Relaxed structures from a DFT study of a free-standing (-111) film of 3 cation layers cut from monoclinic (P21/c) HfO2; with 4 H2O taken up on each face per 44 Å² cell

They can include metastable forms, forms that only their symmetry keeps from distorting, and reference structures, such as a clean host or a free molecule. Many lattices were held, and may come from another functional. Learned potentials proposed many of the starting structures, and made any amorphous part.

A film (16 H, 12 Hf and 32 O atoms), relaxed in r2SCAN+rVV10:
60
Lattice="6.6928 0 0 3.2212 6.5086 0 0 0 28.5" pbc="T T F"
H 7.497 2.279 6.98
O 7.257 2.208 7.908
H 5.801 1.351 8.294
H 1.238 1.561 8.317
H 4.962 4.215 8.537
O 4.23 4.851 8.583
H 4.699 5.754 8.655
H 3.086 0.75 8.77
O 5.037 0.918 8.756
H 8.494 6.484 8.85
O 2.179 0.581 9.068
H 8.129 3.723 9.093
O 8.338 4.388 9.766
O 5.561 3.466 10.344
O 0.128 0.066 10.619
Hf 3.614 4.42 10.749
O 3.35 2.382 10.84
Hf 5.34 1.498 11.033
Hf 2.04 0.82 11.197
O 7.201 6.439 11.202
Hf 7.014 4.421 11.473
O 7.324 2.271 11.791
O 5.094 5.314 12.004
O 2.293 4.531 12.307
O 5.135 1.819 13.015
O 2.342 1.077 13.379
O 6.825 4.18 13.599
Hf 7.073 1.991 13.902
O 3.403 6.478 14.082
Hf 5.325 5.588 14.187
Hf 8.806 4.905 14.31
O 4.036 4.014 14.414
Hf 3.838 1.993 14.595
O 7.306 6.312 14.897
O 1.876 2.907 15.118
O 5.776 2.165 15.482
O 5.146 5.962 16.19
O 9.037 5.179 16.493
O 3.586 1.713 16.705
Hf 7.117 6.071 17.024
Hf 2.177 3.164 17.3
O 6.93 4.053 17.294
Hf 5.57 2.486 17.464
O 0.867 1.602 17.657
Hf 3.825 6.072 17.748
O 4.089 3.918 17.878
O 5.349 0.518 18.153
O 5.793 6.104 18.731
H 2.781 0.26 19.404
O 2.038 3.402 19.429
H 5.639 4.009 19.646
O 5.874 3.066 19.74
H 7.824 3.233 19.727
H 2.74 4.738 19.842
O 3.21 5.641 19.914
H 9.17 6.277 19.961
H 2.982 2.423 20.182
H 5.111 2.634 20.204
O 3.656 1.778 20.592
H 3.414 1.707 21.52

A film (16 H, 12 Hf and 32 O atoms), relaxed in r2SCAN+rVV10:
60
Lattice="6.6928 0 0 3.2212 6.5086 0 0 0 28.6" pbc="T T F"
H 1.597 2.551 7.005
O 2.083 2.724 7.813
H 3.405 3.8 8.125
H 2.152 1.842 8.316
O 4.06 4.374 8.589
H 4.86 3.831 8.747
H 4.941 6.404 8.778
H 3.91 0.654 8.91
O 4.904 0.797 8.952
H 8.481 6.402 9.027
O 2.315 0.544 9.174
H 8.218 3.795 9.175
O 8.331 4.429 9.904
O 5.573 3.471 10.42
O 0.151 0.022 10.675
O 3.36 2.344 10.884
Hf 3.603 4.402 10.876
Hf 5.357 1.47 11.098
Hf 2.059 0.799 11.291
O 7.224 6.425 11.436
Hf 7.013 4.404 11.585
O 7.321 2.239 11.866
O 5.088 5.291 12.109
O 2.306 4.45 12.426
O 5.131 1.858 13.09
O 2.332 1.078 13.474
O 6.824 4.169 13.705
Hf 7.067 1.984 13.991
O 3.391 6.467 14.144
Hf 5.322 5.585 14.282
Hf 8.801 4.898 14.418
O 4.039 4.017 14.547
Hf 3.837 1.991 14.678
O 7.3 6.312 14.988
O 1.872 2.899 15.214
O 5.776 2.135 15.575
O 5.135 5.989 16.28
O 9.031 5.187 16.585
O 3.583 1.718 16.798
Hf 7.11 6.081 17.116
Hf 2.171 3.168 17.388
O 6.918 4.058 17.357
Hf 5.563 2.492 17.553
O 0.862 1.613 17.77
Hf 3.818 6.08 17.841
O 4.083 3.927 17.966
O 5.344 0.523 18.246
O 5.791 6.1 18.824
H 2.774 0.264 19.493
O 2.02 3.445 19.512
H 5.636 4.042 19.719
O 5.866 3.099 19.824
H 7.807 3.277 19.813
H 2.733 4.764 19.935
O 3.216 5.661 20.012
H 9.183 6.305 20.063
H 2.963 2.459 20.261
H 5.099 2.674 20.287
O 3.637 1.813 20.668
H 3.396 1.736 21.595

A film (16 H, 12 Hf and 32 O atoms), relaxed in r2SCAN+rVV10:
60
Lattice="6.6928 0 0 3.2212 6.5086 0 0 0 27.4" pbc="T T F"
O 6.981 2.399 6.986
H 4.767 4.358 7.119
H 5.664 1.195 7.157
H 0.985 1.784 7.33
O 4.132 4.977 7.498
H 3.001 0.785 7.632
H 4.64 5.881 7.579
O 4.946 0.788 7.7
H 6.577 2.83 7.769
H 8.378 6.347 7.803
H 8.226 3.852 7.895
O 2.113 0.629 7.989
O 8.359 4.421 8.665
O 5.601 3.439 9.185
O 0.128 0.054 9.569
Hf 3.639 4.412 9.631
O 3.368 2.38 9.743
Hf 5.34 1.468 9.938
Hf 2.047 0.815 10.097
O 7.2 6.428 10.135
Hf 7.029 4.405 10.372
O 7.334 2.269 10.691
O 5.109 5.277 10.89
O 2.303 4.513 11.195
O 5.145 1.814 11.913
O 2.349 1.063 12.281
O 6.837 4.169 12.497
Hf 7.083 1.98 12.8
O 3.413 6.465 12.972
Hf 5.336 5.574 13.082
Hf 8.818 4.892 13.199
O 4.046 4.002 13.312
Hf 3.846 1.98 13.493
O 7.319 6.301 13.791
O 1.886 2.896 14.013
O 5.786 2.151 14.379
O 5.158 5.952 15.082
O 9.049 5.169 15.386
O 3.596 1.701 15.602
Hf 7.131 6.06 15.917
Hf 2.188 3.155 16.195
O 6.941 4.043 16.186
Hf 5.581 2.476 16.36
O 0.879 1.592 16.553
Hf 3.836 6.062 16.641
O 4.101 3.909 16.771
O 5.361 0.507 17.048
O 5.806 6.091 17.625
H 2.792 0.25 18.296
O 2.049 3.397 18.322
H 5.655 4.007 18.536
O 5.887 3.063 18.632
H 7.835 3.229 18.621
H 2.752 4.731 18.736
O 3.222 5.634 18.806
H 9.183 6.27 18.851
H 2.994 2.419 19.076
H 5.123 2.634 19.098
O 3.669 1.776 19.486
H 3.429 1.705 20.414
